Relaxed structures: P63/mmc Nb4AlC3(0001) on P6/mmm TaB2(0001)

1 cell of Nb4AlC3(0001) on 1 of TaB2(0001), with [2-1-10] along [11-20]; the film is strained by −1.7% and −1.7% in the plane and +1.5% along its normal. The learned potential PET-MAD placed the film on the substrate, for up to three pairs of terminations. DFT then relaxed up to 6 Å on each side of the interface, with the rest of the substrate held and the rest of the film rigid, and the same atoms of each slab alone.

The interface (1 Al, 8 B, 3 C, 4 Nb and 4 Ta atoms), relaxed in r2SCAN+rVV10:
20
Lattice="3.082 0 0 -1.541 2.6691 0 0 0 38.4" pbc="T T F"
Ta 1.539 2.668 7.602
B 1.54 0.89 9.155
B -0.002 1.778 9.155
Ta 1.541 2.668 10.82
B 1.541 0.89 12.476
B 0 1.779 12.476
Ta 0 0 14.132
B 1.54 0.89 15.792
B 0.001 1.779 15.783
Ta -1.538 2.667 17.441
B 1.543 0.889 19.085
B 0.004 1.777 19.079
Nb 3.081 0.001 20.755
C 1.54 0.89 22.081
Nb 0.011 1.774 23.406
C -1.534 2.665 24.733
Nb 1.544 0.888 26.052
C 0.003 1.777 27.365
Nb -1.538 2.668 28.564
Al 1.549 0.884 30.797

The strained slab of P63/mmc Nb4AlC3(0001) alone (1 Al, 3 C and 4 Nb atoms), relaxed in r2SCAN+rVV10:
8
Lattice="3.082 0 0 -1.541 2.6691 0 0 0 23.04" pbc="T T F"
Nb -0.001 0.001 6.571
C 1.541 0.891 7.719
Nb 0.004 1.778 9.055
C 0.002 0 10.409
Nb 1.541 0.891 11.748
C 0 1.78 13.06
Nb 0 0.001 14.259
Al 1.546 0.886 16.492

The interface (1 Al, 8 B, 3 C, 4 Nb and 4 Ta atoms), relaxed in r2SCAN+rVV10:
20
Lattice="3.082 0 0 -1.541 2.6691 0 0 0 38.4" pbc="T T F"
B 1.542 0.887 7.285
B 0.002 1.778 7.285
Ta 1.541 2.667 8.914
B 1.54 0.89 10.55
B 0 1.779 10.55
Ta 0 0 12.191
B 1.541 0.89 13.846
B 0 1.779 13.846
Ta 3.079 0.002 15.492
B 1.538 0.892 17.145
B -0.004 1.782 17.169
Ta 3.075 0.004 18.718
Nb 1.568 0.876 21.189
C 0.021 1.769 22.393
Nb -1.519 2.658 23.709
C 1.566 0.877 25.064
Nb 0.024 1.767 26.403
C -1.516 2.656 27.715
Nb 1.565 0.877 28.914
Al 0.029 1.762 31.148
